Relaxed crystal structures

La3In2Ga3O12 (Ia-3d), relaxed in r2SCANh:
{"group": "Ia-3d", "cell": {"a": 12.935}, "sites": [["La", "24c", 0.125, 0, 0.25], ["In", "16a", 0, 0, 0], ["Ga", "24d", 0.375, 0, 0.25], ["O", "96h", 0.032, 0.0549, 0.6551]]}

La11CuIn8Ga12O48 (P1), relaxed in r2SCANh:
{"group": "P1", "cell": {"a": 11.274, "b": 11.19, "c": 11.131, "alpha": 108.94, "beta": 109.6, "gamma": 109.95}, "sites": [["Cu", "1a", 0.2354, 0.8739, 0.7457], ["La", "1a", 0.8803, 0.1238, 0.2521], ["La", "1a", 0.121, 0.7411, 0.3699], ["La", "1a", 0.871, 0.2469, 0.6214], ["La", "1a", 0.3759, 0.6259, 0.248], ["La", "1a", 0.6299, 0.3799, 0.7507], ["La", "1a", 0.3661, 0.2475, 0.1219], ["La", "1a", 0.6297, 0.751, 0.876], ["La", "1a", 0.7552, 0.6271, 0.3847], ["La", "1a", 0.25, 0.374, 0.6255], ["La", "1a", 0.2419, 0.8772, 0.1166], ["La", "1a", 0.7548, 0.129, 0.8776], ["In", "1a", -0.0009, -0.004, -0.0087], ["In", "1a", -0.0021, -0.0042, 0.5086], ["In", "1a", 0.4967, 0.0002, 0.4985], ["In", "1a", 0.4996, 0.498, 0.4991], ["In", "1a", -0.0081, 0.4959, 0.4991], ["In", "1a", 0.512, 0.0058, 0.0115], ["In", "1a", 0.5025, 0.5036, 0.0031], ["In", "1a", 0.0002, 0.5039, -0.0046], ["Ga", "1a", 0.3798, 0.1283, 0.7549], ["Ga", "1a", 0.6278, 0.877, 0.2552], ["Ga", "1a", 0.3851, 0.7495, 0.6255], ["Ga", "1a", 0.622, 0.2498, 0.3733], ["Ga", "1a", 0.1232, 0.3737, 0.2468], ["Ga", "1a", 0.8826, 0.6341, 0.7489], ["Ga", "1a", 0.1255, 0.2566, 0.8772], ["Ga", "1a", 0.8782, 0.7535, 0.1284], ["Ga", "1a", 0.7498, 0.3775, 0.1236], ["Ga", "1a", 0.2477, 0.6248, 0.8652], ["Ga", "1a", 0.2502, 0.1237, 0.3775], ["Ga", "1a", 0.7421, 0.8738, 0.6218], ["O", "1a", 0.0864, 0.3787, 0.3999], ["O", "1a", 0.9035, 0.6123, 0.589], ["O", "1a", 0.9772, 0.2955, 0.8751], ["O", "1a", 0.0227, 0.7098, 0.1252], ["O", "1a", 0.4109, 0.3109, 0.7916], ["O", "1a", 0.5901, 0.6893, 0.2125], ["O", "1a", 0.5246, 0.9018, 0.8145], ["O", "1a", 0.4734, 0.0979, 0.1844], ["O", "1a", 0.9745, 0.1854, 0.0993], ["O", "1a", 0.0232, 0.8114, 0.9118], ["O", "1a", 0.4154, 0.5985, 0.6239], ["O", "1a", 0.5811, 0.3965, 0.3737], ["O", "1a", 0.5228, 0.1251, 0.7119], ["O", "1a", 0.4785, 0.8783, 0.2907], ["O", "1a", 0.0879, 0.209, 0.6872], ["O", "1a", 0.9215, 0.7939, 0.3191], ["O", "1a", 0.6892, 0.6024, 0.9802], ["O", "1a", 0.3148, 0.4081, 0.0238], ["O", "1a", 0.1045, 0.1184, 0.4232], ["O", "1a", 0.8812, 0.8733, 0.5748], ["O", "1a", 0.6209, 0.2106, 0.5227], ["O", "1a", 0.3739, 0.7882, 0.4757], ["O", "1a", 0.7117, 0.1898, 0.087], ["O", "1a", 0.2879, 0.8137, 0.8859], ["O", "1a", 0.8793, 0.903, 0.0899], ["O", "1a", 0.125, 0.1187, 0.9282], ["O", "1a", 0.7911, 0.3794, 0.976], ["O", "1a", 0.2106, 0.6329, 0.016], ["O", "1a", 0.8063, 0.2835, 0.4064], ["O", "1a", 0.1939, 0.7051, 0.5956], ["O", "1a", 0.3995, 0.3123, 0.5252], ["O", "1a", 0.5918, 0.685, 0.4746], ["O", "1a", 0.7048, 0.0242, 0.6233], ["O", "1a", 0.2864, 0.9735, 0.3766], ["O", "1a", 0.6903, 0.59, 0.71], ["O", "1a", 0.3104, 0.4126, 0.289], ["O", "1a", 0.0971, 0.4714, 0.6827], ["O", "1a", 0.902, 0.5231, 0.3114], ["O", "1a", 0.6254, 0.9131, 0.1024], ["O", "1a", 0.3652, 0.0685, 0.8931], ["O", "1a", 0.7856, 0.9126, 0.8117], ["O", "1a", 0.209, 0.0892, 0.1905], ["O", "1a", 0.8159, 0.025, 0.4021], ["O", "1a", 0.1981, 0.9519, 0.6214], ["O", "1a", 0.3995, 0.5894, 0.8755], ["O", "1a", 0.5967, 0.4072, 0.1185], ["O", "1a", 0.8761, 0.4785, 0.7859], ["O", "1a", 0.1231, 0.5225, 0.2053]]}

La11ScIn8Ga12O48 (C2), relaxed in r2SCANh:
{"group": "C2", "cell": {"a": 12.825, "b": 18.359, "c": 11.122, "beta": 125.09}, "sites": [["La", "2a", 0, 0, 0], ["La", "2a", 0, 0.4977, 0], ["La", "2b", 0, 0.7499, 0.5], ["La", "4c", 0.0613, 0.5625, 0.3735], ["La", "4c", 0.0636, 0.1881, 0.8731], ["La", "4c", 0.1885, 0.9367, 0.6244], ["La", "4c", 0.1912, 0.8128, 0.1294], ["Sc", "2b", 0, 0.2286, 0.5], ["In", "4c", 0, 0.8748, 0.2496], ["In", "4c", 0.0007, 0.3735, 0.7425], ["In", "4c", 0.2487, 0.126, 0.2512], ["In", "4c", 0.2498, 0.1241, 0.7508], ["Ga", "4c", 0.0626, 0.6881, 0.8748], ["Ga", "4c", 0.064, 0.062, 0.3781], ["Ga", "4c", 0.1869, 0.3123, 0.1253], ["Ga", "4c", 0.1894, 0.4392, 0.6259], ["Ga", "4c", 0.2411, 0.25, 0.5004], ["Ga", "4c", 0.249, 0.4997, 0.9975], ["O", "4c", 0.0038, 0.7809, 0.8708], ["O", "4c", 0.0065, 0.9685, 0.3733], ["O", "4c", 0.0457, 0.1374, 0.65], ["O", "4c", 0.0513, 0.6143, 0.1627], ["O", "4c", 0.0672, 0.2672, 0.3611], ["O", "4c", 0.0811, 0.0823, 0.2273], ["O", "4c", 0.0805, 0.4796, 0.8484], ["O", "4c", 0.0838, 0.6694, 0.7256], ["O", "4c", 0.1104, 0.3845, 0.1663], ["O", "4c", 0.117, 0.3664, 0.6661], ["O", "4c", 0.1318, 0.2191, 0.1286], ["O", "4c", 0.1349, 0.5332, 0.6265], ["O", "4c", 0.1388, 0.9244, 0.9616], ["O", "4c", 0.1407, 0.9204, 0.225], ["O", "4c", 0.1432, 0.8238, 0.4599], ["O", "4c", 0.1428, 0.831, 0.7256], ["O", "4c", 0.1479, 0.313, 0.9372], ["O", "4c", 0.1493, 0.4375, 0.437], ["O", "4c", 0.1777, 0.0754, 0.0407], ["O", "4c", 0.1817, 0.6767, 0.5388], ["O", "4c", 0.2098, 0.2275, 0.6409], ["O", "4c", 0.2123, 0.6864, 0.063], ["O", "4c", 0.2136, 0.0623, 0.5653], ["O", "4c", 0.2321, 0.5197, 0.1497]]}

La11In8Ga12ZrO48 (F222), relaxed in r2SCAN:
{"group": "F222", "cell": {"a": 12.905, "b": 18.23, "c": 18.329}, "sites": [["La", "4a", 0, 0, 0], ["La", "4b", 0, 0, 0.5], ["La", "4c", 0.25, 0.25, 0.25], ["La", "16k", 0.1249, 0.1876, 0.0627], ["La", "16k", 0.1268, 0.0645, 0.6887], ["In", "16k", 0.1242, 0.1248, 0.3751], ["In", "16k", 0.1277, 0.1266, 0.8749], ["Ga", "8e", 0.2508, 0, 0], ["Ga", "8j", 0.5035, 0.25, 0.25], ["Ga", "16k", 0.1245, 0.0626, 0.1874], ["Ga", "16k", 0.1257, 0.1891, 0.5638], ["Zr", "4d", 0.25, 0.25, 0.75], ["O", "16k", 0.0286, 0.0821, 0.114], ["O", "16k", 0.0319, 0.1136, 0.582], ["O", "16k", 0.0679, 0.0641, 0.2807], ["O", "16k", 0.0687, 0.2175, 0.9374], ["O", "16k", 0.0907, 0.2301, 0.3245], ["O", "16k", 0.1064, 0.181, 0.7711], ["O", "16k", 0.1567, 0.0192, 0.4243], ["O", "16k", 0.1578, 0.0753, 0.9798], ["O", "16k", 0.1804, 0.0316, 0.8139], ["O", "16k", 0.1801, 0.1863, 0.4693], ["O", "16k", 0.2187, 0.1749, 0.6408], ["O", "16k", 0.2204, 0.1368, 0.1687]]}

La11In8Ga12VO48 (C2), relaxed in r2SCANh:
{"group": "C2", "cell": {"a": 12.792, "b": 18.408, "c": 11.094, "beta": 125.02}, "sites": [["La", "2a", 0, 0, 0], ["La", "2a", 0, 0.4975, 0], ["La", "2b", 0, 0.7497, 0.5], ["La", "4c", 0.0601, 0.5623, 0.3723], ["La", "4c", 0.0644, 0.1878, 0.8724], ["La", "4c", 0.189, 0.9362, 0.6246], ["La", "4c", 0.1924, 0.813, 0.1306], ["In", "4c", 0.0001, 0.8745, 0.7504], ["In", "4c", 0.0005, 0.3728, 0.7408], ["In", "4c", 0.248, 0.1266, 0.2517], ["In", "4c", 0.2497, 0.1239, 0.7506], ["Ga", "4c", 0.0625, 0.6884, 0.8747], ["Ga", "4c", 0.0652, 0.0612, 0.3797], ["Ga", "4c", 0.1865, 0.3118, 0.1254], ["Ga", "4c", 0.1915, 0.4408, 0.6272], ["Ga", "4c", 0.2379, 0.2497, 0.5005], ["Ga", "4c", 0.2486, 0.4995, 0.9968], ["V", "2b", 0, 0.2208, 0.5], ["O", "4c", 0.0029, 0.7807, 0.8701], ["O", "4c", 0.0069, 0.9679, 0.3738], ["O", "4c", 0.044, 0.1362, 0.6452], ["O", "4c", 0.0514, 0.6147, 0.1625], ["O", "4c", 0.0619, 0.2648, 0.363], ["O", "4c", 0.0802, 0.0825, 0.2276], ["O", "4c", 0.0797, 0.4796, 0.8482], ["O", "4c", 0.084, 0.6696, 0.7253], ["O", "4c", 0.1101, 0.3836, 0.1672], ["O", "4c", 0.1209, 0.3699, 0.6717], ["O", "4c", 0.1311, 0.2191, 0.1288], ["O", "4c", 0.1356, 0.5344, 0.626], ["O", "4c", 0.1387, 0.9213, 0.2241], ["O", "4c", 0.1396, 0.9241, 0.9619], ["O", "4c", 0.1427, 0.8306, 0.7252], ["O", "4c", 0.1456, 0.8232, 0.4599], ["O", "4c", 0.1472, 0.3126, 0.937], ["O", "4c", 0.1493, 0.4374, 0.4371], ["O", "4c", 0.1782, 0.0753, 0.0413], ["O", "4c", 0.1832, 0.6772, 0.5382], ["O", "4c", 0.2024, 0.2266, 0.6382], ["O", "4c", 0.2124, 0.6864, 0.0632], ["O", "4c", 0.2152, 0.0615, 0.5663], ["O", "4c", 0.2323, 0.5196, 0.1499]]}

La11In8Ga12HfO48 (F222), relaxed in r2SCANh:
{"group": "F222", "cell": {"a": 12.851, "b": 18.246, "c": 18.269}, "sites": [["La", "4a", 0, 0, 0], ["La", "4b", 0, 0, 0.5], ["La", "4c", 0.25, 0.25, 0.25], ["La", "16k", 0.1251, 0.1878, 0.0627], ["La", "16k", 0.1266, 0.0628, 0.688], ["In", "16k", 0.1238, 0.1255, 0.3754], ["In", "16k", 0.128, 0.1263, 0.8751], ["Ga", "8e", 0.2512, 0, 0], ["Ga", "8j", 0.5059, 0.25, 0.25], ["Ga", "16k", 0.1247, 0.0627, 0.1873], ["Ga", "16k", 0.1259, 0.1896, 0.565], ["Hf", "4d", 0.25, 0.25, 0.75], ["O", "16k", 0.0285, 0.0823, 0.1142], ["O", "16k", 0.0329, 0.1137, 0.5823], ["O", "16k", 0.0673, 0.0645, 0.2807], ["O", "16k", 0.0693, 0.2172, 0.937], ["O", "16k", 0.0887, 0.2302, 0.3243], ["O", "16k", 0.112, 0.1822, 0.7713], ["O", "16k", 0.1564, 0.0197, 0.4242], ["O", "16k", 0.1586, 0.0752, 0.9796], ["O", "16k", 0.1801, 0.0316, 0.8137], ["O", "16k", 0.1799, 0.1863, 0.4702], ["O", "16k", 0.2185, 0.1762, 0.6435], ["O", "16k", 0.2207, 0.1367, 0.1688]]}

CaLa11In8Ga12O48 (F222), relaxed in r2SCANh:
{"group": "F222", "cell": {"a": 12.907, "b": 18.253, "c": 18.293}, "sites": [["Ca", "4a", 0, 0, 0], ["La", "4b", 0, 0, 0.5], ["La", "4c", 0.25, 0.25, 0.25], ["La", "4d", 0.25, 0.25, 0.75], ["La", "16k", 0.1242, 0.1865, 0.9378], ["La", "16k", 0.1254, 0.0621, 0.3128], ["In", "16k", 0.1234, 0.1236, 0.1246], ["In", "16k", 0.1251, 0.1251, 0.6248], ["Ga", "8e", 0.2475, 0, 0], ["Ga", "8j", 0.5001, 0.25, 0.25], ["Ga", "16k", 0.1251, 0.0625, 0.8124], ["Ga", "16k", 0.1253, 0.1875, 0.4376], ["O", "16k", 0.0302, 0.1134, 0.4185], ["O", "16k", 0.0308, 0.0815, 0.8861], ["O", "16k", 0.07, 0.0635, 0.7184], ["O", "16k", 0.0703, 0.2186, 0.0637], ["O", "16k", 0.0934, 0.1749, 0.23], ["O", "16k", 0.0926, 0.2302, 0.675], ["O", "16k", 0.1539, 0.0745, 0.0192], ["O", "16k", 0.1582, 0.0199, 0.5746], ["O", "16k", 0.1803, 0.0314, 0.1869], ["O", "16k", 0.1803, 0.1864, 0.5314], ["O", "16k", 0.2202, 0.1366, 0.8313], ["O", "16k", 0.2211, 0.1679, 0.3641]]}

La11YIn8Ga12O48 (F222), relaxed in r2SCANh:
{"group": "F222", "cell": {"a": 12.884, "b": 18.251, "c": 18.273}, "sites": [["La", "4a", 0, 0, 0], ["La", "4b", 0, 0, 0.5], ["La", "4c", 0.25, 0.25, 0.25], ["La", "16k", 0.1248, 0.1876, 0.0625], ["La", "16k", 0.1256, 0.0633, 0.688], ["Y", "4d", 0.25, 0.25, 0.75], ["In", "16k", 0.1244, 0.1252, 0.3751], ["In", "16k", 0.1265, 0.126, 0.8747], ["Ga", "8e", 0.2503, 0, 0], ["Ga", "8j", 0.5036, 0.25, 0.25], ["Ga", "16k", 0.125, 0.0626, 0.1874], ["Ga", "16k", 0.1258, 0.1883, 0.5635], ["O", "16k", 0.0294, 0.0819, 0.1139], ["O", "16k", 0.0311, 0.1136, 0.5816], ["O", "16k", 0.0691, 0.0639, 0.2811], ["O", "16k", 0.0696, 0.2182, 0.9368], ["O", "16k", 0.0908, 0.2301, 0.3245], ["O", "16k", 0.1011, 0.1775, 0.7701], ["O", "16k", 0.1569, 0.0199, 0.4248], ["O", "16k", 0.1574, 0.0751, 0.9797], ["O", "16k", 0.1803, 0.0313, 0.8136], ["O", "16k", 0.18, 0.1865, 0.4691], ["O", "16k", 0.2195, 0.1715, 0.639], ["O", "16k", 0.2203, 0.1368, 0.1686]]}

La11In8Ga12HfO48 (F222), no spin, relaxed in r2SCANh:
{"group": "F222", "cell": {"a": 12.854, "b": 18.246, "c": 18.265}, "sites": [["La", "4a", 0, 0, 0], ["La", "4b", 0, 0, 0.5], ["La", "4c", 0.25, 0.25, 0.25], ["La", "16k", 0.1251, 0.1877, 0.0627], ["La", "16k", 0.1266, 0.0628, 0.688], ["In", "16k", 0.1237, 0.1255, 0.3754], ["In", "16k", 0.128, 0.1263, 0.8751], ["Ga", "8e", 0.2512, 0, 0], ["Ga", "8j", 0.5058, 0.25, 0.25], ["Ga", "16k", 0.1248, 0.0628, 0.1872], ["Ga", "16k", 0.1259, 0.1897, 0.5649], ["Hf", "4d", 0.25, 0.25, 0.75], ["O", "16k", 0.0285, 0.0823, 0.1141], ["O", "16k", 0.0329, 0.1137, 0.5822], ["O", "16k", 0.0673, 0.0646, 0.2806], ["O", "16k", 0.0692, 0.2172, 0.937], ["O", "16k", 0.0887, 0.2302, 0.3243], ["O", "16k", 0.1118, 0.1822, 0.7713], ["O", "16k", 0.1565, 0.0197, 0.4242], ["O", "16k", 0.1585, 0.0752, 0.9796], ["O", "16k", 0.1802, 0.0316, 0.8137], ["O", "16k", 0.1799, 0.1863, 0.4702], ["O", "16k", 0.2185, 0.1763, 0.6434], ["O", "16k", 0.2208, 0.1368, 0.1686]]}
